Relaxed structures from a DFT study of interstitial S inside the layer in free-standing monolayer 1T-ZrS2

They can include metastable forms and reference structures, such as a clean host or a free molecule. Learned potentials proposed many of the starting structures, and made any amorphous part.

A slab (S73Zr36), relaxed in HSE06:
109
Lattice="22.0655 0 0 -11.0328 19.1093 0 0 0 19" pbc="T T F"
S 9.19 7.434 7.622
S 7.319 4.204 7.703
S 11.061 4.204 7.702
S 5.457 7.429 7.703
S 12.922 7.429 7.701
S 7.328 10.67 7.704
S 11.052 10.669 7.702
S 9.19 1.013 7.757
S -3.658 10.607 7.822
S -0.026 10.608 7.824
S 3.63 10.645 7.758
S 14.75 10.644 7.756
S -5.519 13.829 7.823
S -1.842 13.804 7.792
S 1.834 13.829 7.825
S -3.703 16.975 7.824
S 0.018 16.975 7.825
S 5.428 1.004 7.889
S 12.952 1.004 7.889
S 3.595 4.203 7.904
S 14.785 4.203 7.902
S 1.741 7.392 7.888
S 16.639 7.391 7.886
S 5.503 13.906 7.89
S 9.19 13.895 7.905
S 12.877 13.907 7.889
S -1.842 7.371 8.028
S -7.414 17.021 8.03
S 3.729 17.02 8.031
S 1.663 0.936 8.372
S 16.716 0.937 8.369
S -0.198 4.165 8.368
S 18.579 4.165 8.366
S 7.327 17.199 8.37
S 11.053 17.2 8.372
S 20.224 1.063 9.081
Zr 9.19 3.195 9.127
Zr 7.353 6.373 9.061
Zr 11.027 6.373 9.06
Zr 5.519 9.553 9.128
Zr 9.19 9.555 9.061
Zr 12.861 9.553 9.126
Zr 7.372 0.005 9.242
Zr 11.007 0.005 9.242
Zr 5.516 3.199 9.239
Zr 12.865 3.2 9.239
Zr 3.686 6.369 9.239
Zr 14.695 6.369 9.237
Zr 1.847 9.574 9.242
Zr 16.533 9.574 9.24
Zr -3.675 12.746 9.233
Zr -0.01 12.746 9.234
Zr 3.665 12.722 9.244
Zr 7.36 12.733 9.241
Zr 11.02 12.733 9.239
Zr 14.715 12.722 9.241
Zr -1.843 15.92 9.234
Zr -1.843 9.572 9.3
Zr -5.507 15.919 9.301
Zr 1.822 15.92 9.302
Zr 3.757 0.011 9.508
Zr 14.622 0.012 9.507
Zr 1.841 3.191 9.545
Zr 16.54 3.191 9.543
Zr 0.046 6.44 9.506
Zr 18.334 6.44 9.503
Zr 5.478 15.849 9.509
Zr 12.902 15.849 9.507
Zr 9.191 15.919 9.547
Zr -1.843 3.441 10.217
Zr -10.816 18.984 10.225
Zr 7.131 18.984 10.217
S 9.19 5.339 10.512
S 7.376 8.481 10.512
S 11.005 8.481 10.512
S 7.409 2.148 10.624
S 10.971 2.148 10.624
S 5.588 5.354 10.608
S 12.793 5.355 10.607
S 3.721 8.534 10.624
S 14.659 8.534 10.622
S 5.503 11.619 10.625
S 9.191 11.593 10.609
S 12.878 11.619 10.623
S -5.514 11.684 10.674
S -1.843 11.721 10.694
S 1.828 11.684 10.677
S -3.646 14.844 10.694
S -0.04 14.845 10.695
S -1.843 18.043 10.676
S 3.869 2.163 10.847
S 14.512 2.163 10.845
S 1.964 5.461 10.846
S 16.416 5.462 10.844
S -3.716 8.626 10.788
S 0.029 8.626 10.79
S 7.286 14.678 10.848
S 11.095 14.677 10.847
S -7.262 14.77 10.79
S 3.577 14.771 10.792
S -5.39 18.014 10.79
S 1.705 18.015 10.791
S 20.222 1.064 11.152
S -1.844 5.664 11.205
S -8.891 17.873 11.21
S 5.207 17.874 11.208
S 0.493 2.415 11.376
S 17.886 2.417 11.375
S 9.191 17.474 11.378

A slab (S73Zr36, charge -1, net moment 1 μB), relaxed in r2SCAN+rVV10:
109
Lattice="22.0701 0 0 -11.035 19.1132 0 0 0 19" pbc="T T F"
S 9.197 7.42 7.441
S 7.345 4.204 7.517
S 11.048 4.204 7.517
S 5.491 7.43 7.487
S 12.903 7.43 7.487
S 7.337 10.639 7.475
S 11.056 10.639 7.476
S 9.197 13.801 7.53
S 9.196 1.007 7.608
S 3.677 4.236 7.579
S 14.716 4.236 7.58
S 1.772 7.41 7.614
S 16.621 7.41 7.615
S -3.65 10.629 7.631
S -0.027 10.629 7.631
S 3.636 10.648 7.552
S 14.757 10.648 7.552
S 5.497 13.887 7.63
S 12.896 13.887 7.631
S 5.459 1.004 7.676
S 12.934 1.004 7.675
S -1.839 7.399 7.708
S -5.5 13.843 7.653
S -1.839 13.818 7.658
S 1.823 13.842 7.653
S -3.692 16.971 7.68
S 0.015 16.971 7.679
S -7.385 17.015 7.768
S 3.708 17.016 7.767
S 1.681 0.951 7.94
S 16.712 0.951 7.94
S -0.164 4.154 7.879
S 18.557 4.154 7.879
S 7.337 17.184 7.912
S 11.057 17.184 7.912
S 20.231 1.025 8.193
Zr 7.356 6.369 8.894
Zr 11.038 6.369 8.894
Zr 5.514 9.551 8.914
Zr 9.197 9.552 8.873
Zr 12.879 9.551 8.914
Zr 9.196 15.883 8.949
Zr 1.846 3.187 9.031
Zr 5.52 3.181 9.03
Zr 9.197 3.184 8.964
Zr 12.873 3.181 9.031
Zr 16.547 3.186 9.031
Zr 3.672 6.373 8.994
Zr 14.722 6.373 8.994
Zr -5.508 9.553 9.024
Zr 1.831 9.553 9.024
Zr -7.352 12.748 9.035
Zr 3.675 12.749 9.034
Zr 7.344 12.729 8.986
Zr 11.049 12.729 8.986
Zr -1.839 9.536 9.103
Zr -3.676 12.743 9.092
Zr -0.001 12.743 9.092
Zr -1.839 15.928 9.122
Zr -3.686 19.109 9.086
Zr 0.008 19.109 9.085
Zr 3.65 0.021 9.235
Zr 14.743 0.021 9.234
Zr 0.005 6.338 9.163
Zr 18.388 6.338 9.164
Zr -5.535 15.939 9.155
Zr 1.858 15.938 9.154
Zr 5.549 15.931 9.206
Zr 12.844 15.931 9.208
Zr 20.232 3.097 9.712
Zr 18.481 0.024 9.792
Zr 21.983 0.024 9.79
S 7.374 8.491 10.332
S 11.019 8.491 10.332
S 5.56 5.348 10.404
S 9.197 5.339 10.355
S 12.833 5.348 10.404
S 3.718 8.512 10.413
S 14.675 8.512 10.413
S 5.531 11.635 10.414
S 9.197 11.623 10.375
S 12.862 11.635 10.415
S 7.385 2.159 10.463
S 11.008 2.159 10.463
S 1.926 5.375 10.515
S 16.467 5.375 10.516
S -3.707 8.534 10.534
S 0.03 8.534 10.534
S -5.534 11.664 10.49
S -1.838 11.684 10.532
S 1.858 11.664 10.489
S 7.381 14.746 10.504
S 11.012 14.746 10.504
S -1.838 18.066 10.537
S 3.755 2.193 10.551
S 14.639 2.192 10.551
S -7.341 14.804 10.571
S -3.668 14.849 10.559
S -0.008 14.849 10.558
S 3.664 14.804 10.57
S -5.468 18.052 10.597
S 1.791 18.052 10.597
S -1.838 5.444 10.738
S -9.089 17.972 10.805
S 5.411 17.971 10.804
S 0.341 2.399 10.86
S 18.052 2.399 10.861
S 9.196 17.49 10.909
S 20.232 0.657 11.559

A slab (S73Zr36, charge -1, net moment 1 μB), relaxed in HSE06:
109
Lattice="22.0655 0 0 -11.0328 19.1093 0 0 0 19" pbc="T T F"
S 9.194 7.419 7.445
S 7.344 4.204 7.518
S 11.044 4.204 7.517
S 5.491 7.429 7.489
S 12.897 7.429 7.488
S 7.336 10.635 7.478
S 11.053 10.635 7.478
S 9.194 13.798 7.532
S 9.194 1.006 7.606
S 3.678 4.235 7.579
S 14.711 4.235 7.578
S 1.772 7.407 7.614
S 16.617 7.407 7.614
S -3.649 10.625 7.629
S -0.028 10.625 7.629
S 3.636 10.644 7.552
S 14.753 10.644 7.552
S 5.495 13.883 7.632
S 12.893 13.883 7.631
S 5.457 1.002 7.674
S 12.931 1.002 7.674
S -1.838 7.395 7.707
S -5.499 13.838 7.651
S -1.839 13.813 7.655
S 1.822 13.838 7.651
S -3.692 16.965 7.677
S 0.015 16.965 7.677
S -7.385 17.01 7.766
S 3.709 17.01 7.767
S 1.677 0.948 7.946
S 16.711 0.947 7.946
S -0.167 4.149 7.883
S 18.556 4.149 7.883
S 7.336 17.184 7.92
S 11.052 17.184 7.92
S 20.227 1.022 8.203
Zr 7.354 6.366 8.891
Zr 11.035 6.366 8.89
Zr 5.512 9.547 8.909
Zr 9.194 9.549 8.871
Zr 12.877 9.547 8.909
Zr 9.194 15.879 8.944
Zr 1.845 3.184 9.025
Zr 5.519 3.178 9.022
Zr 9.195 3.181 8.957
Zr 12.87 3.178 9.02
Zr 16.545 3.183 9.025
Zr 3.67 6.37 8.987
Zr 14.719 6.37 8.985
Zr -5.507 9.548 9.016
Zr 1.83 9.549 9.016
Zr -7.35 12.745 9.027
Zr 3.673 12.745 9.027
Zr 7.34 12.725 8.978
Zr 11.049 12.725 8.978
Zr -1.839 9.531 9.094
Zr -3.676 12.738 9.083
Zr -0.001 12.738 9.083
Zr -5.535 15.934 9.145
Zr -1.839 15.923 9.112
Zr 1.858 15.934 9.146
Zr -3.685 19.103 9.076
Zr 0.008 19.103 9.076
Zr 3.648 0.02 9.228
Zr 14.741 0.02 9.227
Zr 0.004 6.334 9.156
Zr 18.384 6.333 9.156
Zr 5.548 15.929 9.202
Zr 12.839 15.928 9.201
Zr 20.227 3.091 9.71
Zr 18.48 0.027 9.798
Zr 21.976 0.026 9.797
S 9.195 5.336 10.343
S 7.372 8.488 10.321
S 11.017 8.488 10.321
S 7.383 2.157 10.448
S 11.006 2.157 10.447
S 5.558 5.345 10.39
S 12.831 5.344 10.389
S 3.717 8.509 10.4
S 14.672 8.509 10.399
S 5.53 11.633 10.401
S 9.194 11.621 10.361
S 12.859 11.632 10.4
S 3.755 2.191 10.536
S 14.633 2.191 10.535
S 1.927 5.372 10.5
S 16.461 5.372 10.499
S -3.706 8.532 10.518
S 0.029 8.532 10.519
S -5.533 11.66 10.474
S -1.839 11.679 10.515
S 1.856 11.661 10.474
S 7.383 14.742 10.489
S 11.006 14.742 10.489
S -3.668 14.844 10.542
S -0.01 14.844 10.542
S -1.838 18.06 10.52
S -7.339 14.799 10.555
S 3.662 14.799 10.556
S -5.466 18.046 10.581
S 1.789 18.047 10.581
S -1.838 5.446 10.724
S 0.341 2.397 10.847
S 18.047 2.397 10.847
S -9.081 17.962 10.793
S 5.404 17.963 10.793
S 9.192 17.496 10.896
S 20.231 0.66 11.555

A slab (S73Zr36, charge -2), relaxed in r2SCAN+rVV10:
109
Lattice="22.0701 0 0 -11.035 19.1132 0 0 0 19" pbc="T T F"
S 9.199 7.433 7.395
S 7.346 4.206 7.463
S 11.052 4.206 7.464
S 5.478 7.441 7.463
S 12.921 7.443 7.469
S 7.331 10.65 7.463
S 11.069 10.651 7.469
S 9.199 0.991 7.567
S 3.676 4.244 7.564
S 14.721 4.247 7.567
S 3.621 10.653 7.567
S 14.776 10.653 7.572
S 9.201 13.808 7.567
S 5.452 0.99 7.653
S 12.945 0.991 7.652
S 1.746 7.409 7.652
S 16.648 7.41 7.655
S -3.637 10.623 7.679
S -0.036 10.623 7.676
S -5.491 13.834 7.679
S -1.837 13.803 7.683
S 1.82 13.835 7.675
S 5.494 13.898 7.652
S 12.904 13.896 7.656
S -3.691 16.953 7.676
S 0.019 16.954 7.676
S -1.836 7.395 7.785
S -7.386 17.009 7.786
S 3.714 17.008 7.783
S 1.664 0.939 7.98
S 16.735 0.941 7.978
S -0.192 4.154 7.98
S 18.59 4.154 7.979
S 7.345 17.205 7.978
S 11.054 17.205 7.98
S 20.234 1.062 8.315
Zr 7.357 6.369 8.843
Zr 11.042 6.369 8.842
Zr 9.199 9.561 8.842
Zr 9.198 3.182 8.905
Zr 5.517 9.557 8.905
Zr 12.879 9.558 8.913
Zr 1.836 3.182 9.031
Zr 5.515 3.178 8.988
Zr 12.882 3.178 8.989
Zr 16.561 3.183 9.03
Zr 3.673 6.369 8.988
Zr 14.724 6.37 8.997
Zr 7.355 12.749 8.988
Zr 11.041 12.749 8.997
Zr 9.199 15.932 9.031
Zr -5.505 9.548 9.062
Zr 1.833 9.548 9.057
Zr -3.676 12.742 9.133
Zr 0.005 12.742 9.127
Zr -7.356 12.754 9.062
Zr 3.684 12.754 9.06
Zr -1.835 15.929 9.127
Zr -3.687 19.11 9.058
Zr 0.015 19.11 9.06
Zr 3.638 0.027 9.247
Zr 14.761 0.029 9.242
Zr 0.006 6.32 9.246
Zr 18.392 6.321 9.243
Zr -1.836 9.528 9.171
Zr -5.539 15.942 9.172
Zr 1.869 15.943 9.168
Zr 5.568 15.952 9.242
Zr 12.832 15.951 9.243
Zr 18.511 0.067 9.954
Zr 21.958 0.067 9.954
Zr 20.235 3.053 9.954
S 9.199 5.337 10.3
S 7.384 8.48 10.3
S 11.011 8.479 10.303
S 7.4 2.167 10.418
S 10.998 2.167 10.419
S 5.584 5.346 10.371
S 12.811 5.345 10.374
S 3.739 8.508 10.418
S 14.66 8.508 10.425
S 5.538 11.623 10.418
S 9.197 11.605 10.373
S 12.86 11.624 10.425
S 3.805 2.197 10.544
S 14.594 2.196 10.543
S 1.967 5.379 10.544
S 16.433 5.378 10.546
S -5.538 11.667 10.524
S 1.866 11.666 10.52
S 7.361 14.723 10.543
S 11.037 14.724 10.547
S -1.836 18.078 10.52
S -3.717 8.548 10.595
S 0.046 8.549 10.594
S -1.835 11.695 10.579
S -7.328 14.803 10.596
S 3.657 14.803 10.593
S -3.661 14.859 10.579
S -0.01 14.858 10.576
S -5.446 18.061 10.595
S 1.776 18.061 10.593
S -1.836 5.476 10.846
S -9.048 17.967 10.846
S 5.376 17.968 10.843
S 0.488 2.403 10.937
S 17.911 2.404 10.935
S 9.199 17.492 10.935
S 20.236 1.062 11.605

A slab (S73Zr36, charge -2, net moment 2 μB), relaxed in r2SCAN+rVV10:
109
Lattice="22.0701 0 0 -11.035 19.1132 0 0 0 19" pbc="T T F"
S 9.185 1.055 7.617
S 12.884 1.055 7.616
S 7.36 4.26 7.642
S 11.034 4.263 7.604
S 14.709 4.26 7.639
S 9.191 7.455 7.636
S 12.878 7.455 7.635
S -1.84 13.786 7.649
S 1.841 13.786 7.649
S 0 16.971 7.612
S 16.594 1.05 7.717
S 5.476 1.05 7.718
S 5.496 7.429 7.691
S 16.573 7.429 7.689
S -3.666 10.607 7.67
S 0 10.591 7.681
S 3.666 10.607 7.671
S 7.35 10.641 7.663
S 14.719 10.641 7.662
S 11.035 10.656 7.658
S -5.524 13.818 7.682
S 5.524 13.817 7.682
S 9.202 13.856 7.733
S 12.867 13.856 7.732
S -3.7 16.978 7.657
S 3.7 16.977 7.656
S 3.69 4.244 7.765
S 18.38 4.244 7.762
S -1.81 7.382 7.773
S 1.81 7.382 7.774
S -7.386 17.021 7.766
S 7.387 17.021 7.766
S 1.723 1.055 8.032
S 20.348 1.054 8.031
S 0.001 4.137 8.012
S 11.035 17.184 7.992
Zr 0 19.104 9.045
Zr 5.585 3.19 9.146
Zr 9.213 3.186 9.056
Zr 12.856 3.186 9.055
Zr 16.485 3.19 9.143
Zr 7.375 6.388 9.101
Zr 11.035 6.385 9.068
Zr 14.695 6.388 9.099
Zr -5.528 9.572 9.108
Zr -1.839 9.552 9.143
Zr 1.839 9.552 9.144
Zr 5.528 9.572 9.11
Zr 9.198 9.572 9.095
Zr 12.871 9.572 9.094
Zr -3.679 12.739 9.109
Zr 0 12.733 9.103
Zr 3.679 12.739 9.11
Zr -7.363 12.763 9.134
Zr 7.363 12.763 9.135
Zr 11.035 12.753 9.146
Zr -1.839 15.918 9.075
Zr 1.839 15.918 9.075
Zr -3.667 19.098 9.089
Zr 3.667 19.098 9.087
Zr 3.708 6.406 9.215
Zr 18.362 6.406 9.212
Zr -5.521 15.919 9.159
Zr 5.521 15.92 9.159
Zr 9.227 15.962 9.235
Zr 12.843 15.962 9.236
Zr -7.339 19.1 9.247
Zr 7.339 19.1 9.246
Zr 1.993 3.229 9.306
Zr 20.076 3.229 9.303
Zr 0 6.366 9.307
Zr 0 0.151 9.793
S 7.428 2.111 10.547
S 11.035 2.11 10.503
S 14.642 2.112 10.545
S 9.219 5.303 10.517
S 12.852 5.303 10.515
S 11.035 8.489 10.53
S 0 14.865 10.53
S -1.815 18.043 10.515
S 1.815 18.044 10.514
S 5.584 5.322 10.591
S 16.486 5.322 10.588
S -3.7 8.532 10.606
S -0.001 8.543 10.647
S 3.699 8.532 10.609
S 7.371 8.501 10.553
S 14.699 8.5 10.551
S -5.511 11.678 10.56
S -1.837 11.691 10.562
S 1.836 11.691 10.562
S 5.51 11.678 10.562
S 9.191 11.667 10.569
S 12.88 11.667 10.569
S -7.314 14.833 10.619
S 7.313 14.834 10.619
S -3.646 14.856 10.561
S 3.646 14.856 10.562
S -5.438 18.034 10.611
S 5.438 18.035 10.61
S 3.879 2.118 10.697
S 18.191 2.12 10.694
S -1.903 5.378 10.719
S 1.901 5.378 10.721
S 11.035 14.824 10.665
S -9.049 17.944 10.814
S 9.049 17.945 10.814
S -1.038 1.969 11.395
S 1.039 1.967 11.396

A slab (S73Zr36, charge -2), relaxed in HSE06:
109
Lattice="22.0655 0 0 -11.0328 19.1093 0 0 0 19" pbc="T T F"
S 9.196 7.433 7.418
S 7.345 4.209 7.475
S 11.045 4.212 7.479
S 5.478 7.44 7.477
S 12.904 7.439 7.473
S 7.331 10.645 7.48
S 11.056 10.64 7.473
S 5.452 0.993 7.65
S 9.193 0.997 7.57
S 3.675 4.247 7.565
S 14.715 4.238 7.566
S 3.621 10.647 7.571
S 14.768 10.65 7.57
S 9.189 13.807 7.565
S 12.942 0.993 7.655
S 1.747 7.408 7.653
S 16.649 7.408 7.653
S -3.642 10.617 7.667
S -0.035 10.62 7.669
S -5.498 13.831 7.667
S -1.837 13.802 7.672
S 1.817 13.831 7.669
S 5.492 13.895 7.655
S 12.901 13.898 7.652
S -3.693 16.954 7.669
S 0.015 16.952 7.669
S -1.842 7.387 7.781
S -7.394 17.004 7.779
S 3.715 17.009 7.783
S 1.657 0.941 7.974
S 16.731 0.94 7.988
S -0.197 4.15 7.979
S 18.583 4.151 7.987
S 7.34 17.204 7.982
S 11.048 17.204 7.983
S 20.226 1.061 8.313
Zr 9.194 3.181 8.91
Zr 7.352 6.368 8.852
Zr 11.036 6.368 8.862
Zr 5.513 9.556 8.911
Zr 9.194 9.559 8.861
Zr 12.875 9.557 8.906
Zr 1.83 3.18 9.026
Zr 5.51 3.177 8.984
Zr 12.877 3.177 8.988
Zr 16.559 3.179 9.038
Zr 3.668 6.368 8.988
Zr 14.721 6.368 8.972
Zr 7.351 12.748 8.99
Zr 11.037 12.749 8.973
Zr 3.68 12.753 9.048
Zr 9.193 15.934 9.03
Zr 0.013 19.106 9.047
Zr -5.507 9.545 9.053
Zr 1.829 9.546 9.052
Zr -3.678 12.739 9.107
Zr 0.001 12.739 9.114
Zr -7.358 12.752 9.053
Zr -1.839 15.925 9.114
Zr -3.69 19.106 9.052
Zr 3.631 0.028 9.228
Zr 14.756 0.028 9.242
Zr 0.001 6.317 9.233
Zr 18.386 6.316 9.246
Zr -1.839 9.525 9.15
Zr -5.542 15.94 9.151
Zr 1.865 15.94 9.153
Zr 5.563 15.95 9.24
Zr 12.824 15.95 9.242
Zr 18.507 0.069 9.947
Zr 21.945 0.069 9.943
Zr 20.227 3.047 9.945
S 9.192 5.333 10.306
S 7.376 8.478 10.306
S 11.013 8.482 10.307
S 7.392 2.164 10.409
S 10.994 2.161 10.41
S 5.576 5.341 10.366
S 12.818 5.343 10.366
S 3.731 8.506 10.411
S 14.655 8.502 10.405
S 5.53 11.625 10.411
S 9.198 11.614 10.366
S 12.852 11.626 10.405
S 3.797 2.193 10.526
S 14.589 2.195 10.535
S 1.959 5.375 10.529
S 16.42 5.379 10.53
S -5.535 11.667 10.501
S 1.861 11.666 10.502
S 7.358 14.724 10.533
S 11.029 14.718 10.528
S -1.838 18.072 10.501
S -3.715 8.55 10.578
S 0.038 8.546 10.575
S -1.841 11.693 10.552
S -7.326 14.802 10.577
S 3.649 14.8 10.575
S -3.665 14.854 10.552
S -0.013 14.855 10.555
S -5.452 18.055 10.573
S 1.769 18.054 10.576
S -1.835 5.478 10.833
S -9.045 17.967 10.829
S 5.369 17.962 10.835
S 0.48 2.398 10.92
S 17.912 2.401 10.931
S 9.196 17.496 10.924
S 20.227 1.062 11.582

A slab (S73Zr36), relaxed in r2SCAN+rVV10:
109
Lattice="22.0701 0 0 -11.035 19.1132 0 0 0 19" pbc="T T F"
S 9.196 1.073 7.613
S 7.351 4.267 7.647
S 11.041 4.267 7.647
S -1.839 13.778 7.626
S -3.688 16.977 7.622
S 0.01 16.977 7.622
S 5.524 1.071 7.653
S 12.868 1.071 7.653
S 3.655 4.243 7.702
S 14.738 4.242 7.703
S -1.839 7.4 7.696
S 1.828 7.417 7.689
S 16.565 7.417 7.689
S 5.514 7.453 7.682
S 9.196 7.469 7.682
S 12.879 7.452 7.682
S -3.68 10.594 7.661
S 0.002 10.594 7.661
S 3.688 10.629 7.702
S 14.705 10.629 7.701
S -5.542 13.782 7.671
S 1.865 13.782 7.672
S -7.401 16.969 7.726
S 3.724 16.969 7.726
S 1.861 1.059 7.779
S 16.532 1.059 7.78
S -0.028 4.191 7.786
S 18.421 4.191 7.787
S 7.364 10.669 7.755
S 11.029 10.669 7.754
S 5.548 13.831 7.792
S 12.844 13.831 7.791
S 20.231 0.939 8.016
S 9.196 13.994 8.028
S 7.487 16.968 8.044
S 10.906 16.968 8.043
Zr -1.84 15.913 9.045
Zr 5.538 3.197 9.107
Zr 9.196 3.196 9.068
Zr 12.854 3.197 9.106
Zr -3.677 6.366 9.145
Zr 0 6.366 9.144
Zr 3.696 6.39 9.117
Zr 7.362 6.385 9.104
Zr 11.031 6.385 9.104
Zr 14.697 6.39 9.118
Zr -1.839 9.552 9.114
Zr 1.84 9.553 9.12
Zr 16.552 9.553 9.119
Zr -3.678 12.731 9.08
Zr 0 12.731 9.081
Zr -5.505 15.909 9.087
Zr 1.825 15.908 9.087
Zr -7.283 19.108 9.144
Zr -3.658 19.11 9.057
Zr -0.019 19.11 9.057
Zr 3.605 19.108 9.143
Zr 1.873 3.226 9.225
Zr 16.519 3.226 9.226
Zr 5.526 9.578 9.153
Zr 9.196 9.568 9.166
Zr 12.867 9.579 9.152
Zr 3.683 12.731 9.175
Zr 14.709 12.732 9.175
Zr 0.16 0.036 9.28
Zr 18.233 0.036 9.281
Zr 20.231 3.177 9.318
Zr 7.388 12.772 9.256
Zr 11.004 12.772 9.256
Zr -9.177 15.908 9.264
Zr 5.497 15.908 9.264
Zr 9.195 16.073 9.823
S 7.381 2.114 10.515
S 11.012 2.114 10.515
S 5.533 5.313 10.549
S 9.196 5.3 10.531
S 12.859 5.313 10.549
S -1.839 11.68 10.531
S -3.653 14.856 10.514
S -0.024 14.857 10.514
S -5.444 18.034 10.541
S -1.839 18.035 10.496
S 1.766 18.035 10.541
S 3.747 2.131 10.588
S 14.646 2.131 10.588
S 1.859 5.347 10.606
S 16.533 5.347 10.606
S -1.839 5.355 10.642
S -3.674 8.5 10.565
S -0.003 8.5 10.565
S 3.668 8.489 10.569
S 7.352 8.477 10.58
S 11.04 8.477 10.579
S 14.725 8.49 10.569
S 5.473 11.645 10.632
S 12.92 11.645 10.632
S -5.482 11.67 10.562
S 1.805 11.67 10.563
S -7.273 14.849 10.616
S 3.595 14.849 10.617
S 0.063 2.179 10.712
S 18.33 2.179 10.712
S 9.197 11.635 10.678
S -8.997 18.049 10.688
S 5.318 18.049 10.688
S 7.205 14.759 10.83
S 11.188 14.759 10.829
S 8.157 17.909 11.387
S 10.233 17.909 11.386

A slab (S73Zr36), relaxed in HSE06:
109
Lattice="22.0655 0 0 -11.0328 19.1093 0 0 0 19" pbc="T T F"
S 9.192 1.074 7.605
S 12.869 1.071 7.645
S 7.345 4.266 7.643
S 11.04 4.267 7.637
S -1.839 13.776 7.616
S -3.69 16.976 7.617
S 0.011 16.975 7.611
S 5.518 1.072 7.658
S 3.651 4.24 7.71
S 14.739 4.242 7.698
S -1.836 7.396 7.696
S 1.827 7.414 7.691
S 16.565 7.416 7.684
S 5.51 7.451 7.678
S 9.193 7.47 7.672
S 12.878 7.454 7.672
S -3.678 10.593 7.654
S 0.003 10.591 7.654
S 3.687 10.628 7.695
S 14.703 10.631 7.695
S 11.027 10.673 7.75
S -5.542 13.783 7.667
S 1.866 13.78 7.661
S -7.402 16.97 7.735
S 3.727 16.968 7.723
S 1.858 1.058 7.799
S 16.534 1.058 7.786
S -0.027 4.188 7.798
S 18.421 4.189 7.792
S 7.362 10.672 7.75
S 5.551 13.833 7.79
S 12.84 13.836 7.796
S 20.23 0.936 8.039
S 9.196 14 8.039
S 7.491 16.97 8.058
S 10.902 16.971 8.065
Zr -1.838 15.911 9.027
Zr -3.657 19.107 9.046
Zr -0.02 19.107 9.039
Zr 5.538 3.198 9.104
Zr 9.195 3.197 9.053
Zr 12.852 3.199 9.091
Zr -3.676 6.366 9.138
Zr 0 6.366 9.143
Zr 3.696 6.392 9.113
Zr 7.36 6.386 9.091
Zr 11.03 6.386 9.085
Zr 14.694 6.392 9.102
Zr -5.516 9.553 9.106
Zr -1.838 9.551 9.101
Zr 1.84 9.553 9.108
Zr 5.526 9.58 9.139
Zr 9.195 9.569 9.149
Zr 12.864 9.581 9.136
Zr -3.677 12.73 9.065
Zr 0.002 12.73 9.063
Zr -5.503 15.906 9.081
Zr 1.826 15.906 9.07
Zr 3.602 19.105 9.134
Zr 1.875 3.229 9.233
Zr 16.515 3.229 9.22
Zr 3.684 12.731 9.16
Zr 14.707 12.731 9.165
Zr -7.279 19.105 9.15
Zr 0.164 0.037 9.304
Zr 18.225 0.037 9.294
Zr 20.227 3.177 9.321
Zr 7.387 12.774 9.252
Zr 11.002 12.774 9.255
Zr -9.175 15.908 9.269
Zr 5.498 15.908 9.259
Zr 9.194 16.07 9.834
S 7.384 2.116 10.499
S 11.01 2.115 10.491
S 5.536 5.316 10.535
S 9.197 5.301 10.507
S 12.856 5.314 10.525
S -3.674 8.503 10.546
S -0.003 8.504 10.549
S 14.722 8.49 10.547
S -5.479 11.668 10.542
S -1.837 11.68 10.509
S 1.804 11.671 10.541
S -3.648 14.854 10.493
S -0.024 14.855 10.489
S -5.436 18.031 10.53
S -1.835 18.032 10.474
S 1.763 18.032 10.519
S 3.751 2.134 10.585
S 14.639 2.132 10.57
S -1.84 5.359 10.633
S 1.861 5.352 10.6
S 16.527 5.35 10.59
S 3.668 8.492 10.552
S 7.353 8.477 10.558
S 11.038 8.476 10.555
S 5.468 11.643 10.614
S 12.921 11.641 10.615
S -7.266 14.845 10.605
S 3.591 14.847 10.596
S 0.064 2.184 10.715
S 18.32 2.183 10.707
S 9.194 11.63 10.662
S -8.992 18.045 10.691
S 5.315 18.047 10.678
S 7.195 14.754 10.822
S 11.191 14.753 10.827
S 8.159 17.893 11.391
S 10.225 17.893 11.395
